Relaxed structures from a DFT study of Sb on Ru's site at the prismatic ⟨a⟩ edge dislocation in Ru (P63/mmc)

They can include metastable forms and reference structures, such as a clean host or a free molecule. Learned potentials proposed many of the starting structures, and made any amorphous part.

The defect in the dipole's cell (Ru647Sb), relaxed in PBEsol with the first 422 atoms held:
648
Lattice="36.5623 0 0 1.2785 27.9945 0 0 0 8.4954" pbc="T T T"
Ru 33.139 1.44 0.001
Ru 16.396 1.511 0.001
Ru 13.59 1.647 0.001
Ru 35.95 1.571 0.001
Ru 2.203 1.706 0.001
Ru 5.069 1.844 0.001
Ru 10.767 1.772 0.001
Ru 7.897 1.909 0.001
Ru 20.654 3.629 0.001
Ru 28.887 3.576 0.001
Ru 17.89 3.741 0.001
Ru 31.65 3.666 0.001
Ru 34.426 3.784 0.001
Ru 0.657 3.914 0.001
Ru 15.121 3.865 0.001
Ru 12.313 3.998 0.001
Ru 3.474 4.056 0.001
Ru 9.509 4.143 0.001
Ru 6.395 4.243 0.001
Ru 22.066 5.915 0.001
Ru 24.777 5.869 0.001
Ru 27.488 5.876 0.001
Ru 30.207 5.932 0.001
Ru 19.352 6 0.001
Ru 32.933 6.026 0.001
Ru 16.627 6.112 0.001
Ru 35.669 6.143 0.001
Ru 13.882 6.231 0.001
Ru 1.887 6.271 0.001
Ru 4.671 6.44 0
Ru 8.126 6.424 0.002
Ru 11.076 6.373 0.001
Ru 23.445 8.224 0.001
Ru 26.122 8.202 0.002
Ru 28.802 8.229 0.001
Ru 20.774 8.295 0.001
Ru 31.477 8.304 0.001
Ru 18.115 8.397 0.001
Ru 34.137 8.417 0.001
Ru 15.479 8.521 0.001
Ru 36.764 8.554 0.001
Ru 2.775 8.739 0.001
Ru 12.884 8.674 0.001
Ru 5.314 8.927 0
Ru 10.343 8.872 0.001
Ru 7.816 8.973 0
Ru 24.787 10.545 0.002
Ru 27.44 10.544 0.001
Ru 22.142 10.601 0.001
Ru 30.089 10.6 0.002
Ru 19.509 10.702 0.001
Ru 32.725 10.705 0.001
Ru 16.89 10.828 0.001
Ru 35.343 10.842 0.001
Ru 1.378 11.002 0.001
Ru 14.286 10.968 0.001
Ru 11.699 11.111 0
Ru 3.963 11.15 0
Ru 9.12 11.232 0
Ru 6.54 11.268 0
Ru 18.256 13.143 0.001
Ru 33.964 13.14 0.001
Ru 15.657 13.281 0.001
Ru 36.562 13.297 0.001
Ru 2.6 13.446 0.001
Ru 13.059 13.422 0.001
Ru 10.453 13.534 0
Ru 5.211 13.555 0
Ru 7.834 13.588 0
Ru 17.01 15.596 0.001
Ru 35.2 15.591 0.001
Ru 1.245 15.732 0.001
Ru 14.404 15.726 0.001
Ru 3.868 15.844 0.001
Ru 11.784 15.834 0.001
Ru 6.508 15.903 0
Ru 9.151 15.898 0
Ru 15.769 18.034 0.001
Ru 36.43 18.025 0.001
Ru 2.503 18.141 0.001
Ru 13.133 18.141 0.001
Ru 5.159 18.216 0.001
Ru 7.822 18.243 0
Ru 10.483 18.217 0.001
Ru 1.092 20.422 0.001
Ru 14.523 20.439 0.001
Ru 3.776 20.514 0.001
Ru 11.845 20.524 0.001
Ru 6.469 20.566 0.001
Ru 9.158 20.57 0.001
Ru 2.343 22.786 0.001
Ru 13.249 22.813 0.001
Ru 5.077 22.868 0.001
Ru 7.804 22.904 0.001
Ru 10.526 22.884 0.001
Ru 37.432 25.022 0.001
Ru 3.651 25.136 0.001
Ru 14.694 25.067 0.001
Ru 6.417 25.216 0.001
Ru 9.171 25.229 0.001
Ru 11.925 25.176 0.001
Ru 35.924 27.229 0.001
Ru 16.175 27.292 0.001
Ru 2.173 27.36 0.001
Ru 13.38 27.418 0.001
Ru 4.981 27.483 0.001
Ru 10.567 27.534 0.001
Ru 7.786 27.562 0.001
Ru 14.957 0.839 2.125
Ru 34.579 0.771 2.125
Ru 0.827 0.902 2.125
Ru 3.659 1.037 2.125
Ru 12.157 0.965 2.125
Ru 6.496 1.134 2.125
Ru 9.307 1.102 2.125
Ru 19.245 2.928 2.125
Ru 30.288 2.863 2.125
Ru 16.472 3.05 2.125
Ru 33.07 2.978 2.125
Ru 35.86 3.106 2.125
Ru 2.108 3.243 2.125
Ru 13.678 3.187 2.125
Ru 10.872 3.315 2.124
Ru 4.968 3.399 2.125
Ru 7.934 3.515 2.124
Ru 23.413 5.112 2.125
Ru 26.134 5.093 2.125
Ru 28.861 5.13 2.125
Ru 20.689 5.183 2.125
Ru 31.595 5.213 2.125
Ru 17.957 5.288 2.125
Ru 34.339 5.323 2.125
Ru 0.541 5.446 2.125
Ru 15.217 5.404 2.125
Ru 12.43 5.527 2.125
Ru 3.346 5.568 2.125
Ru 6.318 5.638 2.125
Ru 9.603 5.611 2.124
Ru 24.779 7.427 2.125
Ru 27.469 7.432 2.125
Ru 22.092 7.472 2.125
Ru 30.161 7.484 2.125
Ru 19.414 7.556 2.125
Ru 32.845 7.577 2.125
Ru 16.748 7.666 2.125
Ru 35.508 7.695 2.125
Ru 1.57 7.84 2.125
Ru 14.112 7.795 2.125
Ru 4.108 8.04 2.125
Ru 6.596 8.019 2.122
Ru 11.534 7.96 2.124
Ru 9.025 8.075 2.125
Ru 23.453 9.779 2.125
Ru 26.115 9.755 2.125
Ru 28.778 9.782 2.125
Ru 20.803 9.855 2.125
Ru 31.433 9.858 2.125
Ru 18.169 9.961 2.125
Ru 34.069 9.974 2.125
Ru 15.552 10.085 2.125
Ru 36.681 10.11 2.125
Ru 12.957 10.219 2.124
Ru 2.706 10.267 2.124
Ru 5.28 10.43 2.124
Ru 10.38 10.374 2.124
Ru 7.823 10.495 2.124
Ru 19.533 12.269 2.125
Ru 32.691 12.267 2.125
Ru 16.926 12.399 2.125
Ru 35.298 12.409 2.125
Ru 14.328 12.541 2.125
Ru 1.331 12.571 2.125
Ru 3.927 12.704 2.124
Ru 11.735 12.678 2.124
Ru 6.529 12.803 2.124
Ru 9.135 12.777 2.124
Ru 15.679 14.852 2.125
Ru 36.534 14.86 2.125
Ru 2.579 14.997 2.124
Ru 13.073 14.981 2.124
Ru 5.198 15.096 2.124
Ru 7.83 15.126 2.124
Ru 10.457 15.081 2.124
Ru 1.212 17.295 2.125
Ru 14.427 17.294 2.125
Ru 3.847 17.399 2.124
Ru 11.796 17.395 2.124
Ru 6.497 17.454 2.124
Ru 9.149 17.451 2.124
Ru 2.46 19.695 2.125
Ru 13.163 19.7 2.124
Ru 5.136 19.769 2.124
Ru 7.815 19.795 2.124
Ru 10.493 19.772 2.124
Ru 1.005 21.973 2.125
Ru 14.585 21.995 2.125
Ru 3.73 22.066 2.125
Ru 6.45 22.121 2.124
Ru 9.16 22.127 2.124
Ru 11.872 22.081 2.124
Ru 2.289 24.333 2.125
Ru 5.052 24.422 2.124
Ru 10.537 24.442 2.125
Ru 13.284 24.367 2.125
Ru 7.796 24.463 2.124
Ru 14.748 26.611 2.125
Ru 37.363 26.559 2.125
Ru 3.606 26.682 2.125
Ru 11.949 26.733 2.125
Ru 6.4 26.777 2.125
Ru 9.174 26.795 2.124
Ru 33.139 1.44 4.249
Ru 16.396 1.511 4.249
Ru 13.59 1.647 4.249
Ru 35.95 1.571 4.249
Ru 2.203 1.706 4.249
Ru 5.069 1.844 4.248
Ru 10.767 1.772 4.249
Ru 7.897 1.909 4.248
Ru 20.654 3.629 4.249
Ru 28.887 3.576 4.249
Ru 17.89 3.741 4.249
Ru 31.65 3.666 4.249
Ru 34.426 3.784 4.249
Ru 0.657 3.914 4.249
Ru 15.121 3.864 4.249
Ru 12.313 3.998 4.249
Ru 3.474 4.056 4.248
Ru 9.509 4.143 4.249
Ru 6.395 4.243 4.249
Ru 22.066 5.915 4.249
Ru 24.777 5.869 4.249
Ru 27.488 5.876 4.249
Ru 30.207 5.932 4.249
Ru 19.352 6 4.249
Ru 32.933 6.026 4.249
Ru 16.627 6.112 4.249
Ru 35.669 6.143 4.249
Ru 13.882 6.231 4.248
Ru 1.887 6.271 4.248
Ru 4.671 6.439 4.248
Ru 8.126 6.424 4.25
Ru 11.076 6.373 4.249
Ru 23.445 8.224 4.249
Ru 26.122 8.202 4.249
Ru 28.802 8.229 4.249
Ru 20.774 8.295 4.249
Ru 31.477 8.304 4.249
Ru 18.115 8.397 4.249
Ru 34.137 8.417 4.249
Ru 15.479 8.521 4.249
Ru 36.764 8.554 4.249
Ru 2.775 8.739 4.248
Ru 12.884 8.674 4.248
Ru 5.314 8.927 4.248
Ru 10.343 8.872 4.249
Ru 7.816 8.973 4.247
Ru 24.787 10.545 4.249
Ru 27.44 10.544 4.249
Ru 22.142 10.601 4.249
Ru 30.089 10.6 4.249
Ru 19.509 10.702 4.249
Ru 32.725 10.705 4.249
Ru 16.89 10.828 4.249
Ru 35.343 10.842 4.249
Ru 1.378 11.002 4.248
Ru 14.286 10.968 4.249
Ru 11.699 11.111 4.248
Ru 3.963 11.15 4.248
Ru 9.12 11.232 4.248
Ru 6.54 11.268 4.248
Ru 18.256 13.143 4.249
Ru 33.964 13.14 4.249
Ru 15.657 13.281 4.249
Ru 36.562 13.297 4.249
Ru 2.6 13.446 4.248
Ru 13.059 13.422 4.248
Ru 10.453 13.534 4.248
Ru 5.211 13.555 4.248
Ru 7.834 13.588 4.248
Ru 17.01 15.596 4.249
Ru 35.2 15.591 4.249
Ru 1.245 15.732 4.248
Ru 14.404 15.726 4.248
Ru 3.868 15.844 4.248
Ru 11.784 15.834 4.248
Ru 6.508 15.903 4.248
Ru 9.151 15.898 4.248
Ru 15.769 18.034 4.249
Ru 36.43 18.025 4.249
Ru 2.503 18.141 4.248
Ru 13.133 18.141 4.248
Ru 5.159 18.216 4.248
Ru 7.822 18.243 4.248
Ru 10.483 18.217 4.248
Ru 1.092 20.422 4.249
Ru 14.523 20.439 4.248
Ru 3.776 20.514 4.248
Ru 11.845 20.524 4.248
Ru 6.469 20.566 4.248
Ru 9.158 20.57 4.248
Ru 2.343 22.786 4.249
Ru 13.249 22.813 4.248
Ru 5.077 22.868 4.248
Ru 7.804 22.904 4.248
Ru 10.526 22.884 4.248
Ru 37.432 25.022 4.249
Ru 3.651 25.136 4.249
Ru 14.694 25.067 4.249
Ru 6.417 25.216 4.248
Ru 9.171 25.229 4.248
Ru 11.925 25.176 4.248
Ru 35.924 27.229 4.249
Ru 16.175 27.292 4.249
Ru 2.173 27.36 4.249
Ru 13.38 27.418 4.249
Ru 4.981 27.483 4.249
Ru 10.567 27.534 4.248
Ru 7.786 27.562 4.248
Ru 14.957 0.839 6.372
Ru 34.579 0.771 6.373
Ru 0.827 0.902 6.372
Ru 3.659 1.037 6.372
Ru 12.157 0.965 6.373
Ru 6.496 1.134 6.372
Ru 9.307 1.102 6.372
Ru 19.245 2.928 6.373
Ru 30.288 2.863 6.373
Ru 16.472 3.05 6.373
Ru 33.07 2.978 6.373
Ru 35.86 3.106 6.372
Ru 2.108 3.243 6.372
Ru 13.678 3.187 6.373
Ru 10.872 3.315 6.372
Ru 4.968 3.399 6.372
Ru 7.934 3.515 6.372
Ru 23.413 5.112 6.373
Ru 26.134 5.093 6.373
Ru 28.861 5.13 6.373
Ru 20.689 5.183 6.373
Ru 31.595 5.213 6.373
Ru 17.957 5.288 6.373
Ru 34.339 5.323 6.372
Ru 0.541 5.446 6.372
Ru 15.217 5.404 6.373
Ru 12.43 5.527 6.373
Ru 3.346 5.568 6.373
Ru 6.318 5.638 6.373
Ru 9.602 5.611 6.372
Ru 24.779 7.427 6.373
Ru 27.469 7.432 6.373
Ru 22.092 7.472 6.373
Ru 30.161 7.484 6.373
Ru 19.414 7.556 6.373
Ru 32.845 7.577 6.372
Ru 16.748 7.666 6.373
Ru 35.508 7.695 6.373
Ru 1.57 7.84 6.373
Ru 14.112 7.795 6.372
Ru 4.108 8.04 6.372
Ru 6.596 8.019 6.37
Ru 11.534 7.96 6.372
Ru 9.025 8.075 6.372
Ru 23.453 9.779 6.373
Ru 26.115 9.755 6.373
Ru 28.778 9.782 6.373
Ru 20.803 9.855 6.373
Ru 31.433 9.858 6.373
Ru 18.169 9.961 6.373
Ru 34.069 9.974 6.373
Ru 15.552 10.085 6.372
Ru 36.681 10.11 6.372
Ru 12.957 10.219 6.372
Ru 2.706 10.267 6.372
Ru 5.28 10.43 6.371
Ru 10.38 10.374 6.372
Ru 7.823 10.495 6.371
Ru 19.533 12.269 6.373
Ru 32.691 12.267 6.373
Ru 16.926 12.399 6.372
Ru 35.298 12.409 6.372
Ru 14.328 12.541 6.372
Ru 1.331 12.571 6.372
Ru 3.927 12.704 6.372
Ru 11.735 12.678 6.372
Ru 6.529 12.803 6.371
Ru 9.135 12.777 6.371
Ru 15.679 14.852 6.372
Ru 36.534 14.86 6.372
Ru 2.579 14.997 6.372
Ru 13.073 14.981 6.372
Ru 5.198 15.096 6.371
Ru 7.83 15.126 6.372
Ru 10.457 15.081 6.371
Ru 1.212 17.295 6.372
Ru 14.427 17.294 6.372
Ru 3.847 17.399 6.372
Ru 11.796 17.395 6.372
Ru 6.497 17.454 6.372
Ru 9.149 17.451 6.372
Ru 2.46 19.695 6.372
Ru 13.163 19.7 6.372
Ru 5.136 19.769 6.372
Ru 7.815 19.795 6.372
Ru 10.493 19.772 6.372
Ru 1.005 21.973 6.372
Ru 14.585 21.995 6.372
Ru 3.73 22.066 6.372
Ru 6.45 22.121 6.372
Ru 9.16 22.127 6.372
Ru 11.872 22.081 6.372
Ru 2.289 24.333 6.372
Ru 5.052 24.422 6.372
Ru 10.537 24.442 6.372
Ru 13.284 24.367 6.372
Ru 7.796 24.463 6.372
Ru 14.748 26.611 6.372
Ru 37.363 26.559 6.372
Ru 3.606 26.682 6.372
Ru 11.949 26.733 6.372
Ru 6.4 26.777 6.372
Ru 9.174 26.795 6.372
Ru 21.999 1.245 0.001
Ru 24.768 1.184 0.002
Ru 27.538 1.21 0.001
Ru 30.337 1.321 0.002
Ru 19.192 1.385 0.001
Ru 23.403 3.546 0.001
Ru 26.14 3.527 0.001
Ru 23.478 12.915 0.001
Ru 26.107 12.873 0.001
Ru 28.738 12.907 0.001
Ru 20.863 13.014 0.001
Ru 31.355 13.005 0.001
Ru 24.799 15.222 0
Ru 27.404 15.205 -0.001
Ru 22.198 15.318 0.001
Ru 30.008 15.303 0.001
Ru 19.607 15.45 0.002
Ru 32.602 15.431 0.001
Ru 31.231 17.735 0.002
Ru 20.967 17.766 0.002
Ru 18.378 17.906 0
Ru 33.818 17.887 0.001
Ru 22.373 20.033 0.009
Ru 29.836 19.967 0.001
Ru 19.805 20.198 0.005
Ru 32.376 20.167 0.001
Ru 17.178 20.327 0
Ru 34.999 20.302 0.001
Ru 24.189 22.311 0.033
Ru 27.878 22.257 0.042
Ru 30.68 22.435 0.003
Ru 21.444 22.469 0.006
Ru 18.69 22.591 0.001
Ru 33.444 22.556 0.002
Ru 15.97 22.709 0.001
Ru 36.176 22.678 0.002
Ru 26.052 24.378 0.01
Ru 29.036 24.627 0.014
Ru 23.03 24.686 0.007
Ru 20.24 24.814 0
Ru 31.867 24.767 0
Ru 17.454 24.949 0.002
Ru 34.661 24.901 0.002
Ru 24.65 26.847 0.002
Ru 27.439 26.828 0
Ru 21.774 27.027 0
Ru 30.303 26.966 0.004
Ru 33.126 27.106 0.001
Ru 18.973 27.162 0.001
Ru 24.883 19.935 0.068
Ru 27.327 19.968 0.051
Ru 23.383 0.434 2.125
Ru 26.149 0.412 2.126
Ru 28.966 0.517 2.125
Ru 20.559 0.575 2.125
Ru 31.769 0.644 2.125
Ru 17.764 0.706 2.125
Ru 22.019 2.809 2.125
Ru 24.769 2.756 2.125
Ru 27.52 2.774 2.125
Ru 24.786 12.1 2.125
Ru 27.43 12.097 2.125
Ru 22.152 12.162 2.125
Ru 30.067 12.158 2.125
Ru 26.101 14.414 2.126
Ru 28.725 14.448 2.126
Ru 23.481 14.46 2.125
Ru 20.875 14.571 2.125
Ru 31.334 14.557 2.125
Ru 18.277 14.711 2.125
Ru 33.934 14.704 2.125
Ru 27.392 16.734 2.126
Ru 24.809 16.761 2.125
Ru 22.23 16.878 2.125
Ru 29.969 16.857 2.126
Ru 19.641 17.02 2.125
Ru 32.56 16.995 2.125
Ru 17.042 17.164 2.125
Ru 35.157 17.156 2.125
Ru 26.116 19.01 2.125
Ru 23.577 19.122 2.125
Ru 28.618 19.086 2.126
Ru 21.033 19.315 2.125
Ru 31.162 19.277 2.125
Ru 33.739 19.445 2.125
Ru 18.444 19.469 2.125
Ru 15.816 19.595 2.125
Ru 36.365 19.579 2.125
Ru 29.456 21.526 2.126
Ru 22.739 21.598 2.125
Ru 25.759 21.579 2.127
Ru 32.116 21.738 2.125
Ru 20.014 21.766 2.125
Ru 17.289 21.881 2.125
Ru 34.862 21.852 2.125
Ru 27.653 23.727 2.125
Ru 24.374 23.839 2.124
Ru 21.597 24.005 2.124
Ru 30.501 23.96 2.126
Ru 18.799 24.134 2.125
Ru 33.316 24.091 2.125
Ru 36.086 24.217 2.125
Ru 16.041 24.256 2.125
Ru 26.056 26.008 2.125
Ru 23.164 26.217 2.125
Ru 28.886 26.152 2.125
Ru 31.765 26.301 2.125
Ru 20.336 26.352 2.125
Ru 34.563 26.436 2.125
Ru 17.537 26.488 2.125
Ru 21.999 1.246 4.249
Ru 24.768 1.184 4.249
Ru 27.538 1.21 4.249
Ru 30.338 1.321 4.249
Ru 19.192 1.385 4.249
Ru 23.403 3.546 4.249
Ru 26.14 3.527 4.249
Ru 23.478 12.915 4.249
Ru 26.106 12.873 4.249
Ru 28.738 12.907 4.25
Ru 20.863 13.014 4.25
Ru 31.355 13.006 4.25
Ru 22.198 15.317 4.25
Ru 19.607 15.45 4.249
Ru 32.602 15.431 4.249
Ru 31.232 17.735 4.249
Ru 20.968 17.766 4.249
Ru 33.818 17.887 4.249
Ru 24.883 19.935 4.183
Ru 22.373 20.033 4.241
Ru 27.327 19.967 4.2
Ru 29.835 19.967 4.249
Ru 19.804 20.198 4.245
Ru 32.376 20.166 4.249
Ru 17.178 20.327 4.25
Ru 34.999 20.302 4.249
Ru 24.189 22.313 4.218
Ru 27.878 22.256 4.208
Ru 30.68 22.435 4.247
Ru 21.444 22.469 4.243
Ru 18.691 22.591 4.249
Ru 33.444 22.556 4.249
Ru 15.97 22.71 4.248
Ru 36.176 22.678 4.248
Ru 26.052 24.378 4.241
Ru 29.034 24.626 4.237
Ru 23.03 24.685 4.244
Ru 20.24 24.814 4.25
Ru 31.868 24.766 4.25
Ru 17.454 24.949 4.248
Ru 34.661 24.901 4.248
Ru 24.651 26.847 4.249
Ru 30.303 26.966 4.247
Ru 33.126 27.106 4.249
Ru 18.973 27.162 4.249
Ru 24.799 15.222 4.251
Ru 27.404 15.205 4.252
Ru 30.008 15.302 4.25
Ru 26.103 17.506 4.254
Ru 23.547 17.616 4.253
Ru 28.65 17.585 4.253
Ru 18.378 17.906 4.25
Ru 27.439 26.828 4.25
Ru 21.773 27.027 4.25
Ru 23.384 0.432 6.373
Ru 26.15 0.412 6.373
Ru 28.967 0.518 6.373
Ru 20.56 0.573 6.373
Ru 31.77 0.645 6.373
Ru 17.764 0.706 6.373
Ru 22.018 2.809 6.373
Ru 24.769 2.755 6.373
Ru 27.52 2.774 6.373
Ru 24.786 12.101 6.373
Ru 27.429 12.098 6.373
Ru 22.153 12.162 6.373
Ru 30.067 12.158 6.373
Ru 26.101 14.414 6.373
Ru 23.483 14.463 6.373
Ru 28.722 14.453 6.373
Ru 20.876 14.573 6.373
Ru 31.333 14.56 6.373
Ru 18.278 14.712 6.373
Ru 33.934 14.705 6.373
Ru 24.807 16.77 6.373
Ru 27.388 16.75 6.373
Ru 22.231 16.892 6.373
Ru 29.966 16.869 6.373
Ru 19.641 17.017 6.373
Ru 32.559 16.995 6.373
Ru 17.042 17.165 6.373
Ru 35.157 17.156 6.373
Ru 23.579 19.13 6.373
Ru 26.097 19.093 6.373
Ru 28.604 19.103 6.373
Ru 21.037 19.322 6.373
Ru 31.157 19.279 6.373
Ru 33.738 19.446 6.373
Ru 18.446 19.471 6.373
Ru 15.817 19.595 6.372
Ru 36.364 19.579 6.373
Ru 29.474 21.53 6.373
Ru 22.66 21.57 6.372
Sb 25.986 21.723 6.373
Ru 32.119 21.74 6.373
Ru 20.017 21.77 6.372
Ru 17.286 21.881 6.373
Ru 34.862 21.853 6.373
Ru 24.349 23.837 6.372
Ru 27.734 23.761 6.373
Ru 21.602 23.999 6.373
Ru 30.494 23.961 6.373
Ru 18.794 24.134 6.372
Ru 33.322 24.091 6.373
Ru 36.084 24.217 6.373
Ru 16.042 24.256 6.372
Ru 26.051 26.015 6.373
Ru 23.168 26.203 6.372
Ru 28.9 26.151 6.373
Ru 31.764 26.302 6.373
Ru 20.332 26.353 6.373
Ru 34.563 26.435 6.373
Ru 17.537 26.488 6.372
Ru 26.103 17.506 8.493
Ru 23.547 17.617 8.493
Ru 28.65 17.585 8.494
